Relaxed structures: amorphous B49H35C16 at 1.921 g/cm³

A learned potential made each cell by melting and quenching, and DFT then relaxed it at 0 K.

A cell of the glass, at a fixed density (B64C21H46), relaxed in r2SCAN+rVV10:
131
Lattice="9.4955 0 0 0 9.4955 0 0 0 9.4955" pbc="T T T"
C 1.79 3.26 0.084
B 9.318 7.999 0.141
B 9.202 0.234 0.345
B 4 5.578 0.288
B 6.283 7.906 0.292
H 8.85 3.2 0.443
H 7.16 1.647 0.565
B 7.901 7.107 0.619
B 8.107 4.088 0.67
B 4.161 4.04 0.828
B 5.609 5.169 0.805
B 7.651 0.642 0.934
H 5.189 1.389 0.85
C 3.929 8.555 0.868
H 4.025 0.128 0.978
H 1.58 3.37 1.142
B 6.534 3.814 1.187
H 1.473 5.569 1.257
H 2.188 7.123 1.342
H 3.589 6.168 1.393
C 5.227 7.913 1.423
B 0.532 8.754 1.515
B 9.359 7.116 1.648
H 1.722 9.109 1.595
H 9.461 4.978 1.718
B 4.878 6.403 1.764
B 2.72 8.072 1.764
C 0.665 5.805 1.948
B 9.018 0.618 1.998
B 5.051 1.74 1.958
H 2.478 1.361 2.14
B 4.247 3.249 2.248
B 7.688 4.11 2.407
B 7.882 6.991 2.515
H 0.003 1.555 2.551
B 6.004 3.076 2.617
B 7.41 0.221 2.683
B 3.435 1.771 2.699
B 5.682 8.424 2.733
H 1.123 3.106 2.804
B 5.851 5.336 2.78
B 9.079 8.557 3.005
H 8.499 3.4 3.08
B 6.235 1.48 3.212
C 7.399 5.506 3.196
H 3.229 5.583 3.224
C 7.277 8.219 3.213
B 4.671 0.739 3.348
C 3.043 8.131 3.338
B 0.972 5.501 3.426
B 4.422 5.736 3.639
B 3.331 3.258 3.659
B 1.457 3.829 3.679
B 4.905 4.033 3.698
C 4.466 8.667 3.669
B 2.964 6.703 4.021
B 8.008 4.294 4.154
H 1.715 6.348 4.182
B 2.034 8.96 4.24
C 0.479 8.708 4.304
B 8.508 5.956 4.364
B 7.1 0.849 4.525
B 3.506 1.642 4.475
B 0.197 4.654 4.69
H 0.079 0.111 4.806
H 8.15 1.305 4.785
B 5.425 1.452 4.76
B 6.979 8.007 4.783
H 7.295 3.673 4.866
B 2.5 3.484 5.034
B 5.289 8.036 4.989
B 4.386 0.014 5.052
H 0.233 2.026 5.108
B 0.844 3.026 5.144
B 4.624 3.022 5.139
C 2.838 0.419 5.207
B 4.206 6.52 5.262
C 8.148 7.109 5.443
B 0.123 7.668 5.448
B 6.083 0.002 5.644
H 4.724 5.532 5.932
B 2.532 6.52 5.929
H 4.473 7.678 5.903
H 2.42 0.698 6.17
C 0.664 4.392 6.19
B 2.358 4.774 6.214
H 7.889 6.632 6.397
H 8.073 1.488 6.461
C 1.274 7.292 6.465
B 1.79 3.259 6.557
C 4.521 3.296 6.675
H 6.378 0.028 6.783
B 3.721 5.7 6.859
H 6.124 1.964 6.992
H 6.379 4.808 7.003
H 4.198 0.322 7.068
H 0.202 9.28 7.073
C 9.134 4.56 7.206
B 1.21 8.649 7.189
H 1.76 2.37 7.33
C 8.395 1.987 7.37
B 8.063 3.479 7.359
B 3.399 4.042 7.41
H 9.448 1.773 7.494
C 5.627 2.796 7.475
H 6.095 7.634 7.509
C 6.608 3.958 7.657
B 0.884 6.564 7.896
H 2.031 9.092 7.913
C 9.178 5.619 8.042
C 4.248 0.221 8.137
H 7.833 1.504 8.166
H 7.596 8.827 8.166
H 3.273 7.477 8.299
B 4.17 6.529 8.356
C 5.631 7.29 8.428
H 5.217 0.605 8.453
H 5.302 2.46 8.457
H 3.488 0.878 8.574
H 1.813 6.259 8.588
H 0.654 7.714 8.768
B 4.164 8.305 8.82
H 0.927 3.622 9.023
H 0.328 0.887 9.094
B 3.084 3.966 9.054
B 6.788 4.531 9.121
B 8.162 5.591 9.197
B 6.598 6.225 9.227
B 7.798 8.777 9.338
H 1.86 2.186 9.379
H 4.12 3.163 9.42

A cell of the glass, at a fixed density (B64C21H46), relaxed in r2SCAN+rVV10:
131
Lattice="9.4955 0 0 0 9.4955 0 0 0 9.4955" pbc="T T T"
B 5.445 6.047 0.018
B 0.467 4.787 0.115
B 5.6 1.803 0.228
B 2.874 5.624 0.299
H 1.089 6.949 0.425
B 6.398 0.102 0.488
B 1.373 0.484 0.534
B 8.003 8.978 0.533
B 8.678 2.213 0.613
B 8.379 4.032 0.631
C 0.733 2.045 0.704
C 1.384 5.939 0.723
B 3.993 7.04 0.658
B 6.726 7.812 0.723
B 5.739 4.283 0.831
B 3.329 0.341 0.969
B 3.859 4.234 1.003
B 0.534 3.503 1.244
B 7.745 0.995 1.281
C 4.315 1.623 1.291
B 4.602 5.656 1.454
C 3.825 8.393 1.495
H 8.805 6.763 1.633
B 5.407 8.625 1.643
C 7.16 4.355 1.652
B 8.101 7.705 1.723
H 1.295 5.91 1.814
B 5.68 0.898 1.858
B 4.272 3.011 2.017
H 3.189 3.772 2.023
C 0.815 9.395 1.975
B 1.32 1.333 2.112
B 8.73 9.311 2.075
H 7.169 3.513 2.347
H 0.901 3.888 2.291
H 7.322 5.236 2.266
B 6.588 7.512 2.497
H 4.733 5.732 2.611
B 2.885 7.913 2.595
C 1.464 8.392 2.889
H 5.766 8.427 2.899
H 6.245 6.528 3.012
H 0.869 7.476 2.982
H 4.638 3.167 3.128
C 6.248 1.232 3.271
B 7.959 8.318 3.3
B 7.722 0.628 3.36
C 1.782 2.017 3.383
H 6.325 2.305 3.431
H 2.188 3.022 3.405
H 3.176 6.896 3.356
H 7.729 3.433 3.905
H 0.055 3.793 3.913
H 8.798 7.689 3.937
H 5.668 5.2 4.012
H 7.209 8.964 4.026
H 5.609 0.863 4.087
H 3.266 4.635 4.138
H 1.166 4.85 4.138
H 8.087 5.508 4.135
B 0.496 1.906 4.214
H 4.19 9.064 4.313
B 1.551 8.954 4.388
B 8.655 3.038 4.529
B 2.081 1.132 4.65
B 8.564 1.316 4.629
H 3.982 2.19 4.748
B 3.338 6.708 4.781
B 0.334 4.5 4.958
C 5.213 4.932 4.962
C 3.704 5.185 4.986
B 3.136 9.385 4.963
H 5.439 3.879 5.124
C 8.637 5.59 5.085
B 0.472 0.557 5.347
B 8.764 7.171 5.291
B 4.09 8.085 5.355
C 3.377 1.702 5.519
B 2.3 7.862 5.491
H 6.53 2.471 5.579
B 0.592 8.209 5.642
H 5.73 5.511 5.73
H 7.724 7.63 5.695
H 7.883 5.232 5.794
B 7.787 2.164 5.87
H 4.105 1.168 6.135
B 1.347 3.866 6.23
B 3.022 4.521 6.273
H 5.608 0.692 6.389
B 2.772 2.78 6.564
H 1.362 6.096 6.604
H 5.618 7.293 6.659
C 4.927 8.136 6.677
B 6.651 2.707 6.84
H 2.89 0.249 6.87
B 0.002 9.298 6.954
C 1.729 5.206 7.07
H 6.773 9.136 7.083
C 5.715 9.401 7.138
B 0.164 1.428 7.242
H 7.688 6.312 7.238
B 1.372 8.162 7.218
H 8.406 8.925 7.169
H 5.953 4.495 7.45
B 8.131 2.17 7.491
B 1.267 2.611 7.511
H 8.875 4.223 7.493
B 3.953 3.655 7.593
C 5.568 3.481 7.677
B 3.721 7.915 7.665
C 2.661 9.083 7.678
B 0.698 4.293 7.89
B 3.024 5.191 7.959
H 1.14 7.276 7.957
H 6.239 7.44 8.235
B 1.141 0.086 8.266
B 2.845 2.444 8.323
C 7.918 6.255 8.302
H 4.763 5.765 8.355
H 8.719 6.991 8.432
B 5.421 0.495 8.571
B 8.561 4.843 8.607
B 3.788 6.573 8.601
B 2.69 0.56 8.911
B 7.653 3.096 8.893
C 6.666 6.804 8.997
C 6.087 3.201 9.122
B 3.096 3.928 9.136
H 8.687 8.881 9.083
B 4.062 1.372 9.186
B 1.463 3.231 9.191

A cell of the glass, at a fixed density (B64C21H46), relaxed in r2SCAN+rVV10:
131
Lattice="9.4955 0 0 0 9.4955 0 0 0 9.4955" pbc="T T T"
B 4.463 2.821 0.039
H 5.617 3.139 0.023
B 0.32 7.043 0.02
B 0.39 3.646 0.051
H 7.655 3.884 0.338
H 1.542 0.946 0.425
B 6.472 7.694 0.38
H 9.248 0.002 0.451
H 4.058 4.008 0.538
C 1.808 4.29 0.516
B 3.212 8.097 0.623
C 8.607 4.279 0.699
B 4.308 0.173 0.751
B 8.103 7.358 0.923
H 2.844 1.691 0.986
C 3.935 1.656 1.038
B 8.879 5.789 1.017
B 1.633 7.611 1.038
B 0.005 8.47 0.954
B 1.202 5.833 1.091
B 4.534 6.815 1.054
B 5.665 8.962 1.602
H 0.714 1.826 1.761
B 2.075 3.527 1.899
C 5.002 5.605 1.95
H 6.086 5.725 1.918
B 4.174 8.418 1.925
H 8.28 0.96 2.141
B 9.09 3.714 2.135
C 0.799 2.726 2.378
B 0.968 8.404 2.439
B 4.229 2.158 2.465
B 8.662 8.346 2.474
B 4.689 4.274 2.561
B 0.221 5.695 2.627
B 8.253 6.628 2.607
B 1.652 6.737 2.565
B 6.41 0.357 2.823
C 3.391 3.45 2.767
H 1.506 9.389 2.847
C 7.955 0.217 2.892
B 6.134 3.104 2.904
B 7.539 3.847 3.06
H 3.762 8.662 3.098
B 4.328 6.309 3.18
B 5.242 8.545 3.28
C 5.478 1.716 3.372
H 0.864 2.403 3.413
H 2.646 5.178 3.433
C 2.852 6.241 3.497
B 0.224 7.256 3.468
B 8.953 4.484 3.7
H 8.39 0.566 3.814
H 3.135 3.487 3.821
B 7.035 7.1 3.82
B 5.951 4.356 3.975
B 7.536 5.437 4.032
C 5.403 7.148 3.979
B 5.522 0.427 4.337
H 2.304 1.815 4.439
H 9.265 3.667 4.491
H 0.583 0.929 4.608
B 6.063 2.738 4.606
H 7.513 7.814 4.623
H 2.396 9.071 4.625
B 5.966 5.883 4.719
H 3.901 2.31 4.93
B 2.41 6.589 4.941
H 8.561 1.711 5.039
B 0.759 7.201 5.042
H 7.049 2.321 5.096
H 1.028 4.607 5.132
H 6.514 0.188 5.214
C 2.992 1.871 5.278
C 9.449 1.234 5.441
B 2.115 8.228 5.391
H 3.225 0.819 5.462
H 3.986 3.962 5.469
B 5.238 4.091 5.551
B 5.086 7.334 5.615
B 1.236 5.614 5.681
H 8.294 9.054 5.694
B 5.461 9.148 5.844
B 8.028 5.507 5.901
H 0.447 2.027 5.972
B 3.415 7.279 6.12
C 9.091 0.026 6.276
H 7.596 3.341 6.413
B 2.826 5.667 6.445
B 0.663 8.332 6.423
H 1.568 3.36 6.527
H 9.281 3.797 6.475
B 6.166 6.119 6.496
B 0.062 6.646 6.502
B 2.389 2.517 6.578
C 8.273 4.151 6.653
B 4.433 0.651 6.849
B 3.934 4.43 6.812
B 6.21 7.893 6.815
H 7.517 8.075 6.779
H 1.656 1.515 6.904
H 5.782 2.489 6.883
C 5.489 4.819 6.963
B 7.736 6.772 7.005
B 2.341 8.379 7.104
H 8.634 0.325 7.23
C 5.019 1.954 7.437
B 1.358 5.724 7.379
C 3.25 0.067 7.63
H 6.046 4.217 7.677
H 8.188 4.338 7.726
C 2.744 6.814 7.653
B 3.647 2.911 7.799
B 2.42 1.423 7.907
H 9.324 2.41 7.854
B 0.955 7.315 7.925
H 1.066 4.795 8.027
H 7.85 6.567 8.161
H 5.602 1.549 8.264
B 5.521 7.905 8.345
H 0.831 0.285 8.54
B 3.903 7.142 8.775
B 4.113 8.901 8.756
C 1.247 1.222 8.912
C 0.145 2.253 8.887
H 5.783 5.618 9.05
H 6.635 0.58 9.141
B 3.074 3.806 9.237
C 5.408 6.608 9.255
H 8.736 1.84 9.37
B 5.829 9.247 9.432

A cell of the glass, at a fixed density (B66C21H46), relaxed in r2SCAN+rVV10:
133
Lattice="9.5641 0 0 0 9.5641 0 0 0 9.5641" pbc="T T T"
H 7.732 7.216 0.005
H 8.469 0.458 0.053
H 0.108 6.038 0.112
C 6.232 1.796 0.475
H 5.586 2.673 0.504
H 8.955 2.044 0.566
H 3.129 1.897 0.68
H 1.3 4.062 0.675
B 1.676 8.08 0.73
C 2.162 1.419 0.856
B 3.44 8.202 1.012
H 7.69 3.667 1.281
H 2.734 5.689 1.274
B 6.283 6.252 1.281
H 7.975 9.027 1.386
B 2.326 9.556 1.483
H 4.72 4.664 1.59
B 2.472 6.773 1.628
B 9.365 1.916 1.66
C 1.602 3.727 1.662
C 1.352 2.251 1.827
H 2.67 3.923 1.782
C 6.406 1.245 1.875
H 7.362 6.741 1.892
H 9.508 6.432 1.966
B 0.869 7.182 1.986
B 0.816 8.875 2.031
B 9.025 0.241 2.208
C 5.482 5.161 2.196
B 7.182 9.429 2.247
H 4.174 2.182 2.3
B 7.954 3.376 2.402
H 1.058 4.332 2.389
B 3.884 7.35 2.432
C 5.194 6.58 2.542
B 3.647 9.146 2.544
B 5.067 1.507 2.677
B 7.968 1.607 2.686
H 1.744 1.966 2.808
B 6.528 7.322 2.79
H 4.671 0.246 2.941
B 6.499 2.465 3.138
H 8.51 4.135 3.139
B 6.38 4.307 3.15
B 1.931 7.267 3.328
B 2.001 9.219 3.312
H 0.608 2.703 3.588
H 8.325 6.703 3.608
B 8.258 0.255 3.738
H 2.379 4.622 3.704
B 6.878 8.717 3.749
B 3.243 8.15 3.844
C 7.493 7.193 4.124
H 0.255 6.015 4.193
B 0.546 9.485 4.362
B 7.5 1.671 4.455
C 0.982 6.749 4.541
H 4.272 7.574 4.469
B 5.827 1.832 4.593
C 6.522 4.781 4.62
H 3.876 0.847 4.663
B 0.579 2.732 4.723
C 2.585 4.753 4.761
B 8.374 8.4 4.809
B 6.232 0.098 4.988
H 3.601 4.445 4.967
B 6.647 6.267 5.03
C 0.334 7.993 5.045
H 5.608 4.418 5.097
H 2.768 1.758 5.287
C 4.696 0.887 5.37
B 8.604 2.416 5.433
B 9.312 4.045 5.429
B 2.075 6.034 5.383
B 7.747 4.483 5.52
B 1.52 3.9 5.604
B 3.8 7.764 5.618
B 0.436 1.257 5.667
H 4.201 2.977 5.718
B 1.841 2.227 5.795
C 5.021 2.285 5.817
B 1.025 9.017 6.051
H 4.52 5.111 6.338
B 7.422 9.278 6.259
C 6.053 6.831 6.393
B 9.026 8.105 6.371
B 4.381 9.267 6.396
B 6.029 8.368 6.521
B 2.649 8.673 6.528
B 4.552 6.258 6.605
B 2.877 6.85 6.635
H 5.496 2.325 6.788
B 8.543 3.463 6.885
B 8.9 1.762 7.022
H 6.254 4.053 6.974
B 0.498 4.366 6.957
C 7.261 4.423 7.122
B 1.06 1.625 7.247
B 1.831 3.226 7.246
C 8.666 6.936 7.344
C 7.679 0.799 7.386
B 7.245 6.056 7.371
H 6.924 1.552 7.596
H 3.866 4.079 7.627
B 0.196 5.813 7.646
H 1.426 0.763 7.94
B 6.848 9.071 7.914
B 3.542 9.377 7.916
B 0.243 2.96 7.979
B 5.189 8.915 7.961
C 3.161 3.401 8.092
B 5.389 7.042 8.065
B 2.591 7.844 8.052
B 9.545 8.3 8.078
H 3.669 2.443 8.181
B 3.724 6.502 8.162
H 3.232 0.807 8.43
B 7.925 7.81 8.495
B 8.368 9.504 8.59
B 7.214 4.8 8.74
C 1.231 7.707 8.822
H 3.524 5.612 8.891
C 0.894 6.206 8.923
B 4.069 8.081 8.971
H 0.103 3.097 9.128
H 2.982 3.759 9.102
H 6.194 4.293 9.12
H 1.732 5.597 9.221
B 6.586 6.401 9.193
H 8.219 4.591 9.338
H 5.73 1.041 9.428
H 1.667 1.367 9.459
H 7.164 2.09 9.562

A cell of the glass, at a fixed density (B64C21H46), relaxed in r2SCAN+rVV10:
131
Lattice="9.4955 0 0 0 9.4955 0 0 0 9.4955" pbc="T T T"
B 8.686 3.71 0.091
B 4.265 3.807 0.074
B 6.356 5.911 0.059
C 3.616 6.836 0.082
B 8.497 7.68 0.061
B 1.211 5.316 0.198
B 7.146 4.396 0.324
B 5.83 3.081 0.401
C 2.42 0.895 0.464
H 3.29 3.423 0.611
B 8.95 9.26 0.66
H 4.871 8.693 0.784
H 2.047 1.854 0.876
B 7.096 7.195 0.914
B 0.654 7.992 0.875
B 5.517 4.685 1.024
H 6 2.125 1.082
C 0.23 3.223 1.292
B 3.907 7.782 1.276
C 0.955 4.542 1.539
B 5.587 7.951 1.557
B 3.258 0.434 1.672
H 4.307 0.985 1.81
H 7.538 1.036 1.794
C 8.086 0.106 1.918
H 0.166 5.201 1.95
B 7.117 8.402 2.127
H 5.322 4.961 2.174
H 7.129 2.947 2.305
H 2.763 5.306 2.376
B 1.327 7.669 2.426
H 2.619 3.586 2.478
C 9.238 2.726 2.616
C 2.055 4.51 2.627
H 7.226 6.006 2.561
H 8.81 6.865 2.585
C 7.736 6.959 2.635
B 2.963 8.46 2.575
H 9.246 1.655 2.659
H 8.657 0.179 2.843
H 1.184 6.545 2.76
H 7.93 4.371 2.949
B 4.4 7.573 2.879
H 1.596 1.152 2.979
H 6.024 1.399 2.977
C 7.893 3.283 2.992
B 5.734 8.686 3.162
B 2.436 0.423 3.395
H 0.469 3.046 3.352
H 0.662 8.382 3.375
H 5.449 3.443 3.451
C 5.752 0.655 3.716
H 3.832 2.928 3.82
B 4.346 6.187 3.878
B 7.055 7.718 3.883
B 1.895 8.406 3.903
H 3.19 1.254 4.033
H 7.572 3.026 3.996
H 6.651 5.222 4.029
H 4.804 0.965 4.107
C 1.76 4.55 4.197
C 4.719 3.38 4.251
B 5.39 7.491 4.286
H 2.02 3.541 4.491
H 9.222 6.925 4.498
B 5.915 5.892 4.647
H 7.576 1.35 4.68
H 9.064 2.15 4.673
C 6.783 0.637 4.827
B 4.469 4.795 4.872
B 2.871 5.564 4.855
H 5.134 2.722 5.015
C 7.551 8.734 4.968
H 7.994 4.488 5.092
B 1.764 7.049 5.163
H 8.603 8.887 5.175
B 3.102 1.044 5.32
B 0.742 5.087 5.278
H 1.041 1.655 5.375
C 0.237 6.564 5.385
C -0.001 1.801 5.596
B 4.828 8.241 5.643
B 2.599 8.32 5.697
H 9.086 0.832 5.827
H 2.259 3.105 5.977
C 3.641 9.327 6.012
B 6.549 9.089 6.085
B 8.181 4.188 6.21
B 5.524 5.294 6.171
H 7.849 7.132 6.219
C 2.808 2.224 6.262
B 3.01 6.681 6.271
B 6.435 1.322 6.446
B 3.736 5.204 6.498
H 3.801 2.552 6.574
C 8.785 6.77 6.626
H 1.014 0.067 6.74
B 9.112 2.83 6.717
B 0.305 4.417 6.803
B 4.794 6.785 6.751
B 7.392 2.64 6.965
H 2.351 1.825 7.174
C 8.483 5.405 7.248
B 6.048 4.085 7.267
B 5.295 8.375 7.295
C 4.181 0.003 7.436
B 5.13 1.296 7.55
B 9.217 7.7 7.841
B 0.55 9.243 7.78
B 6.796 9.415 7.809
B 4.337 4.404 7.919
B 5.63 5.756 7.912
B 0.456 3.463 8.246
B 7.189 5.104 8.228
H 6.155 8.272 8.249
H 3.419 9.325 8.188
B 8.509 2.358 8.331
B 5.102 2.859 8.309
B 8.303 9.079 8.449
B 6.928 3.287 8.55
B 9.386 5.044 8.523
B 1.343 7.949 8.523
H 6.133 0.698 8.576
H 3.935 7.523 8.791
B 9.29 0.872 8.898
B 0.333 6.682 9.136
H 3.068 1.258 9.163
B 2.132 6.65 9.199
B 4.576 5.565 9.322
B 1.203 0.055 9.435
B 0.459 2.404 9.488

A cell of the glass, at a fixed density (B64C21H46), relaxed in r2SCAN+rVV10:
131
Lattice="9.4955 0 0 0 9.4955 0 0 0 9.4955" pbc="T T T"
B 4.635 2.92 0.033
B 7.048 4.887 0.082
C 0.627 9.454 0.214
C 0.567 3.82 0.291
B 6.801 6.549 0.269
H 3.053 5.188 0.372
B 0.869 6.628 0.448
B 5.55 1.505 0.466
H 9.151 1.771 0.492
B 8.508 3.626 0.49
B 5.216 9.159 0.595
H 5.43 6.55 0.708
B 1.762 2.901 0.764
B 2.458 7.557 0.937
B 5.566 4.242 0.986
C 7.597 7.62 0.991
C 0.22 1.084 1.101
B 2.348 5.816 1.057
B 0.915 8.227 1.131
H 4.807 5.076 1.312
B 0.844 5.01 1.401
B 9.024 7.248 1.555
B 5.148 2.632 1.663
B 7.521 4.543 1.678
B 7.005 8.78 1.654
C 1.384 1.817 1.786
B 6.729 1.818 1.822
H 9.033 0.706 1.854
C 7.855 2.936 1.854
H 2.188 1.136 2.059
B 8.768 5.564 2.119
B 5.362 0.119 2.26
H 4.224 2.319 2.336
B 2.954 6.755 2.39
H 4.927 7.697 2.412
B 6.414 3.467 2.484
B 2.041 8.215 2.493
C 6.874 0.423 2.576
H 8.63 2.749 2.593
H 1.027 2.289 2.705
B 2.091 5.286 2.711
H 5.056 6.034 2.827
B 0.388 8.145 2.804
H 3.809 3.961 2.944
H 4.45 0.222 3.001
C 4.403 6.893 2.962
H 2.63 9.13 2.956
B 0.478 5.219 3.216
B 9.071 6.743 3.233
H 9.428 9.07 3.337
H 7.338 0.356 3.545
C 2.922 4.201 3.518
B 1.435 6.826 3.558
H 5.209 4.657 3.803
C 6.017 3.948 3.91
H 6.468 7.798 3.944
H 9.322 1.098 3.972
H 8.216 6.932 4.016
H 1.683 0.666 4.437
B 2.465 3.069 4.405
H 6.775 4.529 4.417
C 4.429 7.319 4.413
H 3.957 8.307 4.407
H 3.043 2.046 4.546
H 5.635 3.139 4.527
H 7.991 3.377 4.622
H 7.57 1.635 4.769
B 0.327 4.522 4.758
C 5.887 7.429 4.789
B 0.483 1.19 4.949
B 3.281 4.618 5.007
H 6.297 6.456 5.049
H 6.209 0.61 5.139
C 1.847 6.761 5.098
H 8.712 8.49 5.136
B 3.471 6.447 5.336
H 4.373 0.126 5.36
C 8.669 3.642 5.415
B 0.569 2.779 5.46
B 1.554 0.106 5.576
C 6.975 1.239 5.582
H 6.102 8.095 5.617
H 8.011 6.041 5.707
B 1.684 3.902 5.836
B 9.46 9.13 5.803
B 1.066 5.542 5.952
B 1.372 8.027 5.986
B 8.715 5.172 6.079
B 4.364 5.101 6.271
C 4.12 0.267 6.413
H 5.33 2.939 6.423
B 6.476 2.468 6.463
B 3.239 3.802 6.538
H 4.216 1.343 6.564
B 7.815 0.441 6.696
H 3.611 2.71 6.741
B 7.674 3.787 6.746
C 2.671 9.351 6.69
B 5.889 4.28 6.843
H 9.01 9.316 6.988
B 3.36 6.423 7.137
B 1.109 3.021 7.286
H 6.546 6.616 7.265
B 1.466 6.869 7.278
B 5.151 9.018 7.326
H 2.259 0.442 7.529
H 8.507 1.394 7.55
B 2.755 7.941 7.538
H 1.138 1.866 7.562
B 7.69 2.329 7.641
B 0.411 5.423 7.584
C 3.504 5.005 7.695
B 6.809 9.088 7.724
B 6.078 7.54 7.831
B 4.343 7.566 7.998
B 2.487 4.023 8.335
C 0.9 4.129 8.319
H 9.067 7.404 8.267
H 4.337 4.865 8.376
B 6.213 2.309 8.476
C 0.363 6.679 8.457
B 7.589 3.603 8.585
B 5.891 3.988 8.645
B 6.078 0.537 8.818
H 2.836 1.928 8.841
H 9.321 9.244 8.994
H 1.508 0.234 9.124
C 3.048 2.921 9.285
B 6.757 8.424 9.305
B 5.235 7.49 9.415
B 3.678 8.144 9.407
